Relaxed structures: KLi2Sb

Films of KLi2Sb were cut with (010) or (100) faces. Each has the bulk's composition, and bare surfaces. Indices refer to the conventional cell of the ordered crystal (Pmmn). The in-plane lattice was held at the bulk's, and all atoms relaxed.

KLi2Sb (Pmmn), relaxed in r2SCAN (our DFT code):
{"group": "Pmmn", "origin": 2, "cell": {"a": 4.771, "b": 7.104, "c": 6.509}, "sites": [["K", "2a", 0.25, 0.25, 0.1081], ["Li", "4e", 0.25, 0.0533, 0.6007], ["Sb", "2b", 0.25, 0.75, 0.3268]]}

The (010) surface of KLi2Sb (Pmmn), 14.0 Å film, relaxed in HSE06 (our DFT code):
16
Lattice="6.5284 0 0 0 4.7543 0 0 0 26.2962" pbc="T T F"
Li 2.359 0 6.501
Sb 2.24 2.377 7.758
K 5.749 0 7.867
Li 2.628 0 9.207
Li 3.901 2.377 9.991
Sb 4.388 0 11.379
K 0.704 2.377 11.361
Li 3.915 2.377 12.768
Li 2.613 0 13.528
K 5.824 0 14.935
Sb 2.14 2.377 14.917
Li 2.627 0 16.305
Li 3.9 2.377 17.089
K 0.779 2.377 18.43
Sb 4.288 0 18.538
Li 4.17 2.377 19.795

The (010) surface of KLi2Sb (Pmmn), 14.0 Å film, relaxed in PBEsol (VASP):
16
Lattice="6.454 0 0 0 4.7438 0 0 0 26.2962" pbc="T T F"
Li 2.326 0 6.532
Sb 2.192 2.372 7.808
K 5.675 0 7.908
Li 2.572 0 9.26
Li 3.891 2.372 10.008
Sb 4.374 0 11.397
K 0.714 2.372 11.374
Li 3.906 2.372 12.795
Li 2.548 0 13.501
K 5.74 0 14.923
Sb 2.08 2.372 14.899
Li 2.563 0 16.288
Li 3.882 2.372 17.036
K 0.779 2.372 18.388
Sb 4.262 0 18.489
Li 4.128 2.372 19.764

The (010) surface of KLi2Sb (Pmmn), 14.0 Å film, relaxed in r2SCAN (our DFT code):
16
Lattice="6.5089 0 0 0 4.7715 0 0 0 26.2962" pbc="T T F"
Li 2.346 0 6.48
Sb 2.224 2.386 7.754
K 5.725 0 7.852
Li 2.612 0 9.206
Li 3.904 2.386 9.982
Sb 4.385 0 11.376
K 0.71 2.386 11.359
Li 3.915 2.386 12.775
Li 2.594 0 13.521
K 5.799 0 14.937
Sb 2.124 2.386 14.92
Li 2.605 0 16.314
Li 3.897 2.386 17.09
K 0.784 2.386 18.444
Sb 4.285 0 18.542
Li 4.163 2.386 19.816

The (100) surface of KLi2Sb (Pmmn), 14.2 Å film, relaxed in HSE06 (our DFT code):
24
Lattice="7.0928 0 0 0 6.5284 0 0 0 24.8443" pbc="T T F"
K 0 5.769 6.468
Li 1.815 2.716 6.636
Li 5.278 2.716 6.636
Sb 3.546 4.71 6.599
Sb 0 2.242 8.703
Li 2.178 4.084 8.911
Li 4.915 4.084 8.911
K 3.546 0.774 8.998
Li 1.386 2.66 11.178
Li 5.707 2.66 11.178
K 0 5.86 11.217
Sb 3.546 4.395 11.329
Sb 0 2.134 13.516
K 3.546 0.668 13.628
Li 2.16 3.868 13.667
Li 4.933 3.868 13.667
K 0 5.754 15.846
Li 1.369 2.444 15.933
Li 5.724 2.444 15.933
Sb 3.546 4.286 16.141
Sb 0 1.819 18.246
Li 1.731 3.813 18.208
Li 5.362 3.813 18.208
K 3.546 0.759 18.377

The (100) surface of KLi2Sb (Pmmn), 14.2 Å film, relaxed in PBEsol (VASP):
24
Lattice="7.0123 0 0 0 6.454 0 0 0 24.8443" pbc="T T F"
K 0 5.677 6.465
Li 1.819 2.628 6.626
Li 5.193 2.628 6.626
Sb 3.506 4.684 6.604
Sb 0 2.17 8.711
Li 2.125 4.049 8.908
Li 4.887 4.049 8.908
K 3.506 0.762 9.025
Li 1.387 2.597 11.18
Li 5.625 2.597 11.18
K 0 5.776 11.224
Sb 3.506 4.37 11.323
Sb 0 2.084 13.522
K 3.506 0.678 13.62
Li 2.119 3.857 13.664
Li 4.893 3.857 13.664
K 0 5.692 15.819
Li 1.381 2.405 15.936
Li 5.632 2.405 15.936
Sb 3.506 4.284 16.134
Sb 0 1.77 18.241
Li 1.687 3.826 18.218
Li 5.325 3.826 18.218
K 3.506 0.777 18.379

The (100) surface of KLi2Sb (Pmmn), 14.2 Å film, relaxed in r2SCAN (our DFT code):
24
Lattice="7.1041 0 0 0 6.5089 0 0 0 24.8443" pbc="T T F"
K 0 5.74 6.443
Li 1.825 2.684 6.607
Li 5.279 2.684 6.607
Sb 3.552 4.696 6.586
Sb 0 2.218 8.692
Li 2.172 4.073 8.895
Li 4.932 4.073 8.895
K 3.552 0.772 8.994
Li 1.394 2.639 11.177
Li 5.71 2.639 11.177
K 0 5.835 11.213
Sb 3.552 4.388 11.321
Sb 0 2.121 13.523
K 3.552 0.674 13.631
Li 2.158 3.87 13.668
Li 4.946 3.87 13.668
K 0 5.737 15.85
Li 1.38 2.436 15.949
Li 5.724 2.436 15.949
Sb 3.552 4.291 16.152
Li 1.727 3.825 18.238
Li 5.377 3.825 18.238
Sb 0 1.813 18.258
K 3.552 0.769 18.401
